Relaxed structures from a DFT study of these cases:
- (1-ethyl-1,4-cyclohexadiene)(ethylbenzene)ruthenium adsorbed on a full inhibitor layer of butylphosphonic acid (bound by BuPO3H2 + OH* → PC4H10O3* + H2O; 3.4 per nm²) on amorphous SiO2 with 4.1 OH per nm²
- the reaction Ru(PhEt)(Et-chd) → Ru(PhEt)* + Et-chd (Ru(PhEt)(Et-chd) = (1-ethyl-1,4-cyclohexadiene)(ethylbenzene)ruthenium) at a full inhibitor layer of butylphosphonic acid (bound by BuPO3H2 + OH* → PC4H10O3* + H2O; 3.4 per nm²) on amorphous SiO2 with 4.1 OH per nm²
- the reaction O-H* + Ru(PhEt)(Et-chd) → O-Ru(PhEt)(Et-chd·H)* (Ru(PhEt)(Et-chd) = (1-ethyl-1,4-cyclohexadiene)(ethylbenzene)ruthenium) at a full inhibitor layer of butylphosphonic acid (bound by BuPO3H2 + OH* → PC4H10O3* + H2O; 3.4 per nm²) on amorphous SiO2 with 4.1 OH per nm²
- the reaction [C4H10O3P]* + Ru(PhEt)(Et-chd) → [C4H10O3P]Ru(PhEt)* + Et-chd (Ru(PhEt)(Et-chd) = (1-ethyl-1,4-cyclohexadiene)(ethylbenzene)ruthenium) at a full inhibitor layer of butylphosphonic acid (bound by BuPO3H2 + OH* → PC4H10O3* + H2O; 3.4 per nm²) on amorphous SiO2 with 4.1 OH per nm²
- (1-ethyl-1,4-cyclohexadiene)(ethylbenzene)ruthenium adsorbed on a full inhibitor layer of butylphosphonic acid (bound by BuPO3H2 + OH* → PC4H10O3* + H2O; 3.4 per nm²), less one molecule per cell, on amorphous SiO2 with 4.1 OH per nm²
- the reaction O-H* + Ru(PhEt)(Et-chd) → O-Ru(PhEt)(Et-chd·H)* (Ru(PhEt)(Et-chd) = (1-ethyl-1,4-cyclohexadiene)(ethylbenzene)ruthenium) at a full inhibitor layer of butylphosphonic acid (bound by BuPO3H2 + OH* → PC4H10O3* + H2O; 3.4 per nm²), less one molecule per cell, on amorphous SiO2 with 4.1 OH per nm²
- the reaction [C4H10O3P]* + Ru(PhEt)(Et-chd) → [C4H10O3P]Ru(PhEt)* + Et-chd (Ru(PhEt)(Et-chd) = (1-ethyl-1,4-cyclohexadiene)(ethylbenzene)ruthenium) at a full inhibitor layer of butylphosphonic acid (bound by BuPO3H2 + OH* → PC4H10O3* + H2O; 3.4 per nm²), less one molecule per cell, on amorphous SiO2 with 4.1 OH per nm²
- the reaction Ru(PhEt)(Et-chd) → Ru(PhEt)* + Et-chd (Ru(PhEt)(Et-chd) = (1-ethyl-1,4-cyclohexadiene)(ethylbenzene)ruthenium) at a full inhibitor layer of butylphosphonic acid (bound by BuPO3H2 + OH* → PC4H10O3* + H2O; 3.4 per nm²), less one molecule per cell, on amorphous SiO2 with 4.1 OH per nm²

They can include metastable forms and reference structures, such as a clean host or a free molecule. Learned potentials proposed many of the starting structures, and made any amorphous part.

A slab (C16H48O68P4Si29), relaxed in r2SCAN+rVV10 with the first 34 atoms held:
165
Lattice="12.0481 0 0 -0.1842 12.0409 0 0 0 30" pbc="T T F"
H 6.495 8.504 6
H 1.397 2.37 6.221
H 5.891 4.253 6.189
H 11.44 11.547 6.236
O 0.269 11.591 6.618
O 0.771 2.226 6.933
O 8.161 3.645 7.092
H 10.633 4.226 7.212
Si 6.606 3.958 7.436
Si 6.571 8.685 7.449
Si 0.771 0.764 7.654
O 7.192 10.182 7.744
H 2.94 4.14 7.884
Si 9.444 3.98 8.027
O 5.941 2.668 8.148
O 7.549 7.546 8.092
O 5.076 8.57 8.086
O 2.237 0.405 8.21
O 6.488 5.182 8.481
O 9.145 0.083 8.704
O 11.695 0.874 8.784
O 9.067 5.368 8.81
O 3.884 10.753 8.875
O 9.703 2.679 8.951
Si 7.654 6.183 8.968
Si 7.948 10.878 9.001
Si 3.326 0.06 9.346
Si 10.2 1.178 9.301
Si 4.285 9.267 9.312
O 8.806 9.659 9.647
O 2.968 8.441 9.835
O 6.863 11.426 10.101
O 5.329 9.28 10.562
O 2.308 11.819 10.685
Si 3.004 4.299 9.332
O 3.018 5.895 9.465
O 4.474 1.162 9.66
Si 5.36 2.516 9.664
O 4.369 3.739 9.991
O 1.786 3.621 10.164
O 7.322 6.47 10.517
Si 2.863 7.025 10.577
O 6.532 2.641 10.79
O 10.351 1.097 10.904
Si 9.198 9.484 11.212
O 1.421 6.803 11.289
O 10.679 10.044 11.431
O 11.734 3.263 11.598
O 4.148 7.03 11.58
Si 1.301 3.323 11.686
O 9.031 7.976 11.747
Si 7.094 11.487 11.707
O 9.046 3.153 11.794
Si 4.988 8.395 11.926
O 7.948 0.861 12.022
Si 10.459 2.34 11.953
Si 7.601 2.434 11.992
Si 7.689 7.08 11.96
Si 2.023 0.312 12.132
O 8.173 10.36 12.111
O 2.001 1.945 12.212
O 0.323 11.868 12.327
O 6.441 7.978 12.507
O 1.695 4.592 12.658
Si 1.153 6.131 12.742
Si 11.462 10.612 12.72
O 5.859 11.321 12.739
O 3.993 9.247 12.874
O 8.025 5.917 13.01
O 0.354 9.371 13.152
O 11.665 6.181 13.287
O 2.759 11.626 13.252
O 10.763 1.754 13.424
O 7.05 2.748 13.489
O 1.909 7.167 13.761
O 10.41 11.166 13.845
H 4.51 5.308 13.989
Si 3.366 10.289 13.951
O 5.129 5.998 14.259
Si 1.133 8.517 14.283
H 7.877 10.183 14.302
Si 5.942 11.283 14.398
Si 10.279 0.618 14.455
O 9.242 4.147 14.517
Si 8.552 5.586 14.499
O 8.722 0.902 14.717
Si 7.394 1.83 14.802
Si 11.277 6.568 14.837
O 2.249 9.524 14.862
O 7.121 10.292 14.888
O 6.205 0.752 14.952
O 9.677 6.686 14.978
O 4.545 10.704 14.954
O -0.049 7.976 15.26
H 9.722 3.879 15.363
O 7.287 5.772 15.526
P 5.718 5.739 15.716
O 11.078 0.713 15.847
O -0.07 5.473 15.804
H 5.752 8.065 16.035
O 7.459 2.774 16.115
O 5.185 4.498 16.307
H 3.263 6.761 16.366
H 9.797 10.039 16.383
O 1.036 3.457 16.622
C 5.378 7.228 16.635
O 10.509 3.59 16.651
P 11.807 4.296 16.847
H 3.603 8.432 16.76
H 8.348 8.043 16.851
H 0.978 2.484 17.012
C 3.888 7.406 16.997
H 0.126 10.362 16.954
P 11.521 0.511 17.352
H 5.298 3.153 17.359
C 10.061 10.084 17.446
H 6.002 7.198 17.534
H 10.818 8.075 17.503
O 0.788 1.17 17.57
C 11.41 10.784 17.614
P 7.263 2.46 17.659
O 5.712 2.417 17.879
C 8.689 8.017 17.887
H 9.273 10.666 17.936
C 10.057 8.67 18.018
H 9.418 1.078 18.116
O 7.921 1.192 18.065
H 7.313 4.767 18.098
H 8.924 4.045 18.157
H 8.705 6.972 18.206
O 10.429 1.069 18.292
H 3.228 4.993 18.307
C 7.887 3.916 18.48
C 11.914 5.077 18.454
H 0.801 5.646 18.481
H 11.091 5.795 18.54
C 3.57 7.135 18.467
H 7.95 8.546 18.494
H 2.524 7.411 18.642
H 11.778 10.667 18.639
H 4.848 5.407 18.834
C 3.798 5.697 18.918
H 4.166 7.816 19.086
H 10.356 8.707 19.071
H 0.587 3.288 19.428
H 10.911 3.52 19.562
C 11.867 4.052 19.589
C 7.776 3.827 20.002
H 3.505 5.566 19.962
H 6.754 3.559 20.289
H 9.164 5.433 20.338
H 7.485 5.932 20.317
H 8.423 3.022 20.367
C 8.16 5.143 20.669
C 0.018 4.69 20.959
H 0.996 5.184 20.988
H 11.32 5.479 21.107
H 0.686 2.896 21.976
H 10.996 3.162 22.058
C 11.965 3.666 22.08
C 8.118 5.066 22.188
H 7.118 4.799 22.537
H 8.811 4.308 22.56
H 8.387 6.019 22.647
H 0.033 4.128 23.062

A slab (C16H48O68P4Si29), relaxed in r2SCAN+rVV10 with the first 34 atoms held:
165
Lattice="12.0481 0 0 -0.1842 12.0409 0 0 0 30" pbc="T T F"
H 6.495 8.504 6
H 1.397 2.37 6.221
H 5.891 4.253 6.189
H 11.44 11.547 6.236
O 0.269 11.591 6.618
O 0.771 2.226 6.933
O 8.161 3.645 7.092
H 10.633 4.226 7.212
Si 6.606 3.958 7.436
Si 6.571 8.685 7.449
Si 0.771 0.764 7.654
O 7.192 10.182 7.744
H 2.94 4.14 7.884
Si 9.444 3.98 8.027
O 5.941 2.668 8.148
O 7.549 7.546 8.092
O 5.076 8.57 8.086
O 2.237 0.405 8.21
O 6.488 5.182 8.481
O 9.145 0.083 8.704
O 11.695 0.874 8.784
O 9.067 5.368 8.81
O 3.884 10.753 8.875
O 9.703 2.679 8.951
Si 7.654 6.183 8.968
Si 7.948 10.878 9.001
Si 3.326 0.06 9.346
Si 10.2 1.178 9.301
Si 4.285 9.267 9.312
O 8.806 9.659 9.647
O 2.968 8.441 9.835
O 6.863 11.426 10.101
O 5.329 9.28 10.562
O 2.308 11.819 10.685
Si 2.995 4.311 9.33
O 3.002 5.904 9.472
O 4.471 1.167 9.664
Si 5.347 2.527 9.657
O 4.36 3.749 9.983
O 1.782 3.628 10.16
O 7.328 6.453 10.526
Si 2.857 7.032 10.588
O 6.521 2.687 10.779
O 10.307 1.078 10.905
Si 9.225 9.477 11.2
O 1.417 6.821 11.306
O 10.734 9.975 11.399
O 11.715 3.259 11.535
O 4.141 7.042 11.588
Si 1.279 3.33 11.674
O 9.019 7.976 11.744
Si 7.109 11.461 11.719
O 9.04 3.16 11.77
Si 10.449 2.344 11.919
Si 4.983 8.405 11.929
Si 7.584 2.474 11.974
Si 7.693 7.07 11.97
Si 2 0.316 12.122
O 7.828 0.891 12.079
O 8.261 10.414 12.078
O 1.972 1.949 12.205
O 0.301 11.866 12.29
O 6.424 7.945 12.524
O 1.624 4.595 12.662
Si 11.452 10.605 12.697
Si 1.131 6.145 12.754
O 5.925 11.136 12.774
O 3.974 9.244 12.883
O 8.066 5.912 13.029
O 0.347 9.397 13.208
O 2.718 11.62 13.248
O 11.636 6.231 13.294
O 10.76 1.785 13.393
O 7.083 2.909 13.475
H 5.795 4.315 13.722
O 1.885 7.17 13.788
O 10.366 11.186 13.766
O 5.356 5.152 13.963
Si 3.35 10.298 13.953
Si 1.127 8.526 14.321
Si 10.249 0.622 14.383
Si 5.923 11.338 14.418
Si 8.529 5.649 14.556
O 6.115 0.884 14.684
O 8.72 0.999 14.698
O 9.217 4.197 14.696
Si 7.369 1.89 14.754
Si 11.243 6.612 14.84
O 2.264 9.514 14.894
O 4.513 10.762 14.946
O 9.647 6.76 15.007
H 4.014 7.251 14.996
H 5.643 7.934 15.048
O 7.139 10.56 15.136
O -0.041 7.977 15.317
P 5.647 5.612 15.448
O 7.231 5.826 15.532
H 9.617 3.993 15.574
C 4.954 7.254 15.555
O 11.101 0.653 15.748
O 11.866 5.422 15.757
H 7.319 10.94 16.013
O 7.329 2.684 16.169
O 5.165 4.69 16.493
O 1.075 1.611 16.884
C 4.725 7.669 17.016
H 0.537 10.723 16.973
P 11.867 0.837 17.101
H 5.106 3.186 17.148
O 10.5 3.839 17.119
H 4.727 8.762 17.074
H 1.082 2.964 17.166
P 11.728 4.715 17.161
H 2.585 7.685 17.161
H 3.294 6.078 17.291
O 1.006 3.996 17.425
O 7.081 0.476 17.459
P 6.798 1.924 17.5
O 5.275 2.285 17.541
C 3.422 7.121 17.593
H 5.566 7.327 17.631
C -0.076 11.238 17.721
H 10.634 2.436 17.79
H 11.009 10.721 17.771
H 7.806 4.721 17.929
O 10.856 1.495 18.092
H 0.329 6.75 18.199
H 10.632 6.48 18.273
C 11.608 5.997 18.398
H 8.647 2.546 18.839
C 7.367 4.311 18.841
H 6.296 4.529 18.789
C 7.584 2.798 18.851
H 1.478 9.287 18.863
H 1.577 11.782 18.989
C 3.396 7.214 19.112
C 0.627 11.246 19.079
H 4.166 6.567 19.542
H 2.434 6.901 19.525
H 3.59 8.234 19.454
C 0.876 9.836 19.597
H 7.159 2.338 19.749
H -0.081 9.307 19.669
C 11.755 5.416 19.808
H 0.019 11.8 19.801
H 11.104 4.54 19.913
H 0.728 5.047 19.936
H 7.877 6.098 19.901
H 9.038 4.802 20.104
C 7.966 5.017 20.055
H 10.423 6.838 20.714
H 0.07 7.268 20.829
C 11.422 6.426 20.897
C 1.575 9.835 20.949
H 2.535 10.354 20.89
H 6.232 4.827 21.342
H 1.77 8.822 21.304
C 7.309 4.646 21.378
H 7.459 3.593 21.625
H 0.968 10.343 21.701
H 7.719 5.234 22.201
C 11.48 5.813 22.288
H 10.757 4.999 22.384
H 0.422 5.4 22.494
H 11.258 6.551 23.06

A slab (C32H70O68P4RuSi29), relaxed in r2SCAN+rVV10 with the first 34 atoms held:
204
Lattice="12.0481 0 0 -0.1842 12.0409 0 0 0 32.5" pbc="T T F"
H 6.495 8.504 6
H 1.397 2.37 6.221
H 5.891 4.253 6.189
H 11.44 11.547 6.236
O 0.269 11.591 6.618
O 0.771 2.226 6.933
O 8.161 3.645 7.092
H 10.633 4.226 7.212
Si 6.606 3.958 7.436
Si 6.571 8.685 7.449
Si 0.771 0.764 7.654
O 7.192 10.182 7.744
H 2.94 4.14 7.884
Si 9.444 3.98 8.027
O 5.941 2.668 8.148
O 7.549 7.546 8.092
O 5.076 8.57 8.086
O 2.237 0.405 8.21
O 6.488 5.182 8.481
O 9.145 0.083 8.704
O 11.695 0.874 8.784
O 9.067 5.368 8.81
O 3.884 10.753 8.875
O 9.703 2.679 8.951
Si 7.654 6.183 8.968
Si 7.948 10.878 9.001
Si 3.326 0.06 9.347
Si 10.2 1.178 9.301
Si 4.285 9.267 9.312
O 8.806 9.659 9.647
O 2.968 8.441 9.835
O 6.863 11.426 10.101
O 5.329 9.28 10.562
O 2.308 11.819 10.685
Si 3.006 4.31 9.334
O 3.019 5.903 9.515
O 4.469 1.166 9.661
Si 5.357 2.522 9.662
O 4.369 3.748 9.984
O 1.786 3.635 10.157
O 7.285 6.5 10.497
Si 2.835 7.044 10.608
O 6.526 2.67 10.779
O 10.32 1.074 10.9
Si 9.238 9.483 11.192
O 1.392 6.834 11.321
O 10.747 9.985 11.376
O 11.718 3.269 11.522
O 4.12 7.071 11.641
O 9.045 3.166 11.718
Si 1.28 3.332 11.667
O 9.034 7.979 11.726
Si 7.117 11.459 11.738
Si 10.445 2.354 11.898
Si 7.708 7.071 11.936
Si 5.007 8.448 11.95
Si 7.594 2.473 11.978
Si 2.001 0.324 12.12
O 7.851 0.886 12.071
O 8.279 10.411 12.074
O 1.981 1.958 12.197
O 0.296 11.894 12.277
O 6.438 7.939 12.529
O 1.619 4.606 12.657
Si 11.45 10.628 12.674
H 4.742 5.883 12.833
Si 1.073 6.139 12.76
O 5.985 11.109 12.846
O 8.142 5.846 12.877
O 3.993 9.257 12.913
O 0.361 9.426 13.176
O 5.41 5.326 13.276
O 11.586 6.173 13.317
O 2.699 11.616 13.253
O 10.751 1.8 13.37
O 7.166 2.896 13.482
O 10.362 11.19 13.748
O 1.815 7.167 13.799
Si 3.346 10.312 13.975
Si 1.075 8.544 14.317
Si 10.277 0.634 14.371
Si 8.463 5.512 14.416
Si 5.977 11.334 14.517
O 9.216 4.11 14.633
O 6.119 0.907 14.673
O 8.767 1.002 14.758
Si 7.392 1.883 14.752
P 5.487 5.251 14.845
Si 11.129 6.612 14.834
H 3.612 6.65 14.927
O 9.519 6.662 14.944
O 2.244 9.503 14.893
O 4.495 10.797 14.969
O 7.007 5.598 15.19
O 11.886 8.009 15.246
O 5.063 3.915 15.314
O 7.094 10.67 15.411
H 9.609 3.936 15.526
O 11.286 0.664 15.64
C 4.476 6.534 15.587
H 5.005 7.492 15.596
H 9.111 9.165 15.717
O 11.744 5.522 15.88
H 6.967 8.079 16.006
O 7.378 2.625 16.212
H 5.037 3.15 16.572
C 8.885 8.887 16.746
O 1.094 1.9 16.816
H 2.014 6.956 16.92
C 7.415 8.562 16.866
P 12.007 0.942 17
O 10.359 3.76 17.002
H 3.604 5.11 16.955
C 3.994 6.131 16.987
H 9.465 7.985 16.964
H 3.765 0.248 17.12
P 11.473 4.753 17.231
H 4.125 9.862 17.25
H 11.758 10.617 17.217
H 9.489 10.929 17.169
H 1.349 11.277 17.232
H 0.964 3.147 17.27
O 5.176 2.573 17.405
Ru 6.487 10.406 17.404
P 6.63 2.024 17.486
C 2.913 7.052 17.541
H 3.23 8.096 17.465
O 6.734 0.549 17.573
C 0.336 11.414 17.623
H 10.571 2.362 17.665
O 0.764 4.147 17.659
H 4.846 6.113 17.676
C 9.27 10.007 17.716
O 10.899 1.457 17.978
H 6.604 4.673 17.983
C 6.812 8.44 18.126
C 4.276 10.496 18.122
C 3.797 11.825 18.075
H 10.054 6.373 18.177
H 5.959 7.785 18.278
H 10.176 9.74 18.286
C 11.008 5.931 18.488
H 11.747 6.735 18.529
H 8.193 4.867 18.668
C 8.131 10.28 18.668
H 8.481 2.576 18.83
C 7.227 4.384 18.834
C 7.425 2.855 18.853
H 8.979 0.223 19.035
C 2.583 6.715 18.989
H 2.199 5.696 19.073
C 3.82 0.502 19.242
H 3.477 1.529 19.185
C 0.344 11.38 19.151
C 7.64 8.96 19.282
H 0.304 9.24 19.276
H 1.917 9.932 19.321
H 1.842 7.402 19.405
C 4.505 9.91 19.393
H 1.133 0.166 19.535
H 4.537 4.517 19.506
H 4.713 8.853 19.454
H 11.375 11.537 19.52
H 3.478 6.786 19.612
H 8.473 8.292 19.572
C 8.48 11.399 19.623
H 10.329 4.269 19.69
C 0.895 10.069 19.686
H 7.007 2.408 19.758
C 10.855 5.218 19.841
H 6.535 6.013 20.043
H 6.695 0.091 20.149
C 6.584 4.92 20.113
H 11.85 4.962 20.218
H 7.027 9.128 20.17
H 9.381 11.071 20.171
C 5.187 4.364 20.369
H 10.82 8.03 20.372
H 9.087 6.243 20.507
C 3.884 11.953 20.485
H 5.206 3.289 20.567
C 4.31 10.63 20.574
C 7.43 11.813 20.638
C 10.098 6.043 20.877
H 7.232 4.696 20.968
H 4.726 4.849 21.233
C 10.783 7.353 21.229
C 0.877 10.03 21.206
H 7.984 0.597 21.254
H 7.183 10.994 21.314
H 3.903 0.48 21.396
H 5.368 8.071 21.416
H 11.81 7.182 21.561
H 3.612 8.064 21.574
H 1.324 9.113 21.594
H -0.144 10.095 21.591
H 1.443 10.873 21.61
H 9.979 5.435 21.78
C 4.507 10.009 21.936
H 10.255 7.875 22.028
C 4.532 8.487 21.983
H 5.438 10.397 22.367
H 3.712 10.376 22.592
H 4.633 8.141 23.013

A slab (C32H70O68P4RuSi29), relaxed in r2SCAN+rVV10 with the first 34 atoms held:
204
Lattice="12.0481 0 0 -0.1842 12.0409 0 0 0 32.5" pbc="T T F"
H 6.495 8.504 6
H 1.397 2.37 6.221
H 5.891 4.253 6.189
H 11.44 11.547 6.236
O 0.269 11.591 6.618
O 0.771 2.226 6.933
O 8.161 3.645 7.092
H 10.633 4.226 7.212
Si 6.606 3.958 7.436
Si 6.571 8.685 7.449
Si 0.771 0.764 7.654
O 7.192 10.182 7.744
H 2.94 4.14 7.884
Si 9.444 3.98 8.027
O 5.941 2.668 8.148
O 7.549 7.546 8.092
O 5.076 8.57 8.086
O 2.237 0.405 8.21
O 6.488 5.182 8.481
O 9.145 0.083 8.704
O 11.695 0.874 8.784
O 9.067 5.368 8.81
O 3.884 10.753 8.875
O 9.703 2.679 8.951
Si 7.654 6.183 8.968
Si 7.948 10.878 9.001
Si 3.326 0.06 9.347
Si 10.2 1.178 9.301
Si 4.285 9.267 9.312
O 8.806 9.659 9.647
O 2.968 8.441 9.835
O 6.863 11.426 10.101
O 5.329 9.28 10.562
O 2.308 11.819 10.685
Si 3.007 4.31 9.334
O 3.021 5.903 9.515
O 4.469 1.166 9.661
Si 5.357 2.521 9.662
O 4.369 3.748 9.984
O 1.788 3.635 10.16
O 7.285 6.501 10.497
Si 2.838 7.044 10.608
O 6.527 2.669 10.78
O 10.321 1.074 10.9
Si 9.24 9.483 11.19
O 1.395 6.834 11.321
O 10.75 9.983 11.37
O 11.719 3.269 11.525
O 4.121 7.071 11.642
O 9.046 3.165 11.718
Si 1.281 3.332 11.671
O 9.036 7.978 11.724
Si 7.118 11.458 11.739
Si 10.447 2.353 11.899
Si 7.709 7.071 11.935
Si 7.596 2.473 11.978
Si 5.008 8.448 11.95
Si 2.003 0.325 12.121
O 7.853 0.885 12.069
O 8.281 10.41 12.073
O 1.982 1.958 12.204
O 0.297 11.894 12.277
O 6.44 7.939 12.53
O 1.62 4.607 12.66
Si 11.453 10.625 12.669
H 4.748 5.88 12.83
Si 1.075 6.141 12.759
O 8.145 5.846 12.875
O 3.995 9.258 12.913
O 5.99 11.109 12.85
O 0.366 9.423 13.169
O 5.412 5.319 13.274
O 11.586 6.181 13.311
O 2.702 11.619 13.255
O 10.752 1.794 13.37
O 7.167 2.894 13.483
O 10.361 11.183 13.74
O 1.818 7.168 13.799
Si 3.349 10.314 13.976
Si 1.077 8.546 14.315
Si 10.273 0.625 14.365
Si 8.468 5.514 14.415
Si 5.979 11.333 14.523
O 9.222 4.113 14.63
O 6.119 0.907 14.68
O 8.763 0.993 14.748
Si 7.394 1.881 14.752
P 5.492 5.249 14.843
Si 11.133 6.617 14.83
H 3.618 6.653 14.926
O 9.523 6.665 14.943
O 2.246 9.504 14.892
O 4.498 10.794 14.971
O 7.011 5.6 15.187
O 11.885 8.016 15.241
O 5.074 3.913 15.316
O 7.096 10.669 15.419
H 9.616 3.939 15.523
O 11.272 0.645 15.642
C 4.484 6.533 15.583
H 5.016 7.489 15.592
H 9.111 9.157 15.736
O 11.756 5.525 15.869
H 6.962 8.081 16.026
O 7.394 2.624 16.211
H 5.059 3.156 16.578
O 1.104 1.897 16.759
C 8.885 8.88 16.764
H 3.602 5.115 16.949
H 2.037 6.984 16.932
C 7.413 8.563 16.886
P 12.019 0.942 16.981
O 10.373 3.767 16.998
C 4.005 6.13 16.985
H 9.46 7.975 16.983
H 3.776 0.257 17.111
H 0.982 3.135 17.227
P 11.497 4.752 17.22
H 11.773 10.621 17.207
H 9.498 10.92 17.186
H 1.365 11.279 17.227
H 4.131 9.873 17.266
O 5.2 2.582 17.413
Ru 6.498 10.415 17.419
P 6.653 2.03 17.493
C 2.941 7.062 17.549
H 3.273 8.101 17.477
O 6.754 0.555 17.588
O 0.787 4.134 17.631
C 0.351 11.419 17.614
H 10.6 2.376 17.655
H 4.862 6.097 17.667
C 9.276 9.999 17.733
O 10.932 1.472 17.973
H 6.658 4.686 17.969
C 6.81 8.446 18.146
C 4.285 10.516 18.132
C 3.807 11.844 18.071
H 10.095 6.378 18.178
H 5.95 7.8 18.299
H 10.182 9.728 18.302
C 11.048 5.93 18.484
H 11.793 6.73 18.52
H 8.218 4.886 18.715
C 8.139 10.279 18.686
H 8.521 2.597 18.799
C 7.463 2.865 18.849
C 7.251 4.392 18.84
C 2.614 6.723 18.997
H 9.003 0.218 19.054
H 2.218 5.708 19.079
C 0.353 11.389 19.142
C 3.828 0.532 19.231
H 3.484 1.558 19.163
C 7.64 8.962 19.301
H 0.313 9.249 19.275
H 1.925 9.942 19.319
H 1.885 7.418 19.42
C 4.512 9.942 19.409
H 1.139 0.177 19.527
H 4.536 4.463 19.453
H 4.717 8.885 19.48
H 11.382 11.545 19.506
H 3.514 6.777 19.616
H 8.468 8.289 19.593
C 8.498 11.396 19.641
H 10.38 4.265 19.687
C 0.903 10.08 19.682
H 7.073 2.41 19.763
C 10.898 5.217 19.837
H 6.489 6.002 20.031
C 6.561 4.911 20.102
H 6.718 0.101 20.17
H 11.894 4.971 20.217
H 7.027 9.135 20.188
H 9.395 11.059 20.189
C 5.172 4.322 20.328
H 10.834 8.03 20.354
H 5.214 3.247 20.521
H 9.118 6.225 20.499
C 3.891 11.997 20.479
C 4.314 10.673 20.583
C 7.452 11.817 20.658
C 10.132 6.039 20.87
H 7.194 4.703 20.973
H 4.684 4.79 21.185
C 10.8 7.359 21.215
C 0.883 10.047 21.203
H 8.011 0.598 21.274
H 7.199 10.998 21.334
H 3.908 0.533 21.384
H 5.382 8.127 21.449
H 11.828 7.203 21.553
H 3.625 8.11 21.586
H 1.328 9.131 21.596
H -0.139 10.114 21.585
H 1.448 10.891 21.604
H 10.02 5.434 21.775
C 4.503 10.061 21.95
H 10.263 7.882 22.009
C 4.537 8.54 22.004
H 5.426 10.458 22.388
H 3.699 10.426 22.596
H 4.628 8.198 23.036

A slab (C16H48O68P4Si29), relaxed in r2SCAN+rVV10 with the first 34 atoms held:
165
Lattice="12.0481 0 0 -0.1842 12.0409 0 0 0 30" pbc="T T F"
H 6.495 8.504 6
H 1.397 2.37 6.221
H 5.891 4.253 6.189
H 11.44 11.547 6.236
O 0.269 11.591 6.618
O 0.771 2.226 6.933
O 8.161 3.645 7.092
H 10.633 4.226 7.212
Si 6.606 3.958 7.436
Si 6.571 8.685 7.449
Si 0.771 0.764 7.654
O 7.192 10.182 7.744
H 2.94 4.14 7.884
Si 9.444 3.98 8.027
O 5.941 2.668 8.148
O 7.549 7.546 8.092
O 5.076 8.57 8.086
O 2.237 0.405 8.21
O 6.488 5.182 8.481
O 9.145 0.083 8.704
O 11.695 0.874 8.784
O 9.067 5.368 8.81
O 3.884 10.753 8.875
O 9.703 2.679 8.951
Si 7.654 6.183 8.968
Si 7.948 10.878 9.001
Si 3.326 0.06 9.346
Si 10.2 1.178 9.301
Si 4.285 9.267 9.312
O 8.806 9.659 9.647
O 2.968 8.441 9.835
O 6.863 11.426 10.101
O 5.329 9.28 10.562
O 2.308 11.819 10.685
Si 3.007 4.302 9.332
O 2.997 5.897 9.474
O 4.469 1.166 9.658
Si 5.358 2.518 9.665
O 4.379 3.751 9.985
O 1.797 3.606 10.155
O 7.328 6.448 10.527
Si 2.851 7.028 10.587
O 6.518 2.624 10.81
O 10.33 1.099 10.902
Si 9.197 9.474 11.21
O 1.414 6.811 11.314
O 10.686 10.009 11.442
O 11.717 3.291 11.533
O 4.139 7.034 11.583
Si 1.286 3.326 11.67
O 9.017 7.968 11.746
Si 7.093 11.483 11.707
O 9.023 3.17 11.776
Si 10.446 2.374 11.91
Si 4.979 8.396 11.921
Si 7.591 2.436 12.011
Si 7.686 7.064 11.972
Si 2.005 0.304 12.131
O 7.929 0.861 12.082
O 8.179 10.362 12.099
O 1.955 1.936 12.207
O 0.314 11.836 12.333
O 6.42 7.947 12.514
O 1.675 4.583 12.651
Si 11.429 10.604 12.743
O 5.848 11.282 12.712
Si 1.169 6.128 12.771
O 3.983 9.251 12.867
O 8.041 5.929 13.052
O 0.286 9.368 13.257
O 2.746 11.627 13.253
O 10.76 1.81 13.377
O 11.696 6.162 13.366
O 7.071 2.793 13.518
O 1.925 7.183 13.772
O 10.338 11.21 13.805
Si 3.371 10.297 13.95
H 5.731 4.308 13.993
O 5.338 5.176 14.189
Si 1.139 8.512 14.334
Si 10.32 0.677 14.423
H 7.951 10.245 14.364
Si 5.96 11.273 14.372
O 9.218 4.211 14.643
Si 8.553 5.67 14.565
O 8.81 1.031 14.841
O 6.253 0.748 14.87
Si 7.411 1.861 14.855
Si 11.284 6.564 14.902
H 5.767 8.024 14.947
O 2.267 9.528 14.876
O 7.13 10.278 14.864
O 4.558 10.721 14.938
O 9.688 6.774 14.992
H 4.117 7.41 15.113
O 0.02 7.926 15.359
H 9.603 3.933 15.515
P 5.719 5.766 15.611
O 7.31 5.891 15.603
C 5.104 7.438 15.586
O 11.346 0.739 15.659
O 11.822 5.393 15.89
O 7.274 2.807 16.152
H 0.501 10.707 16.568
O 5.244 4.99 16.771
O 10.399 3.617 16.945
H 5.112 9.123 16.92
C 5.021 8.037 17
P 11.98 0.805 17.099
O 1.115 1.708 17.088
P 11.474 4.629 17.238
H 2.891 8.154 17.191
H 5.081 3.469 17.341
H 0.962 3.056 17.465
C 0.163 11.158 17.506
H 5.877 7.704 17.598
P 6.842 2.331 17.653
O 5.29 2.557 17.679
H 3.565 6.604 17.687
C 3.726 7.685 17.726
H 10.473 2.126 17.773
O 0.746 4.049 17.761
H 11.286 10.649 17.797
O 7.251 0.955 17.943
H 10.093 6.395 17.959
H 0.428 7.325 17.964
O 10.817 1.237 18.053
H 7.427 4.57 18.155
H 2.15 11.544 18.234
C 10.944 5.869 18.409
C 1.25 11.023 18.574
H 8.667 3.425 18.663
C 7.591 3.614 18.661
H 1.514 9.963 18.651
C -0.01 6.847 18.847
C 3.743 8.154 19.174
H 3.931 9.229 19.241
H 10.544 5.315 19.265
H 0.794 6.283 19.327
H 10.756 8.524 19.284
H 4.53 7.644 19.735
H 2.795 7.946 19.674
C 11.518 7.925 19.797
H 0.817 0.582 19.874
C 0.84 11.55 19.943
H 0.295 8.607 20.021
C 7.041 3.657 20.085
H 5.973 3.892 20.055
H -0.1 11.077 20.249
H 7.718 5.666 20.434
H 7.131 2.67 20.549
H 2.859 11.772 20.695
C 7.769 4.692 20.936
H 10.052 6.785 20.943
H 8.832 4.428 20.988
C 1.918 11.303 20.99
C 10.949 7.385 21.104
H 2.108 10.233 21.112
H 11.681 6.761 21.622
H 10.676 8.201 21.774
H 1.631 11.705 21.962
C 7.201 4.808 22.342
H 6.149 5.101 22.313
H 7.263 3.853 22.869
H 7.738 5.551 22.933
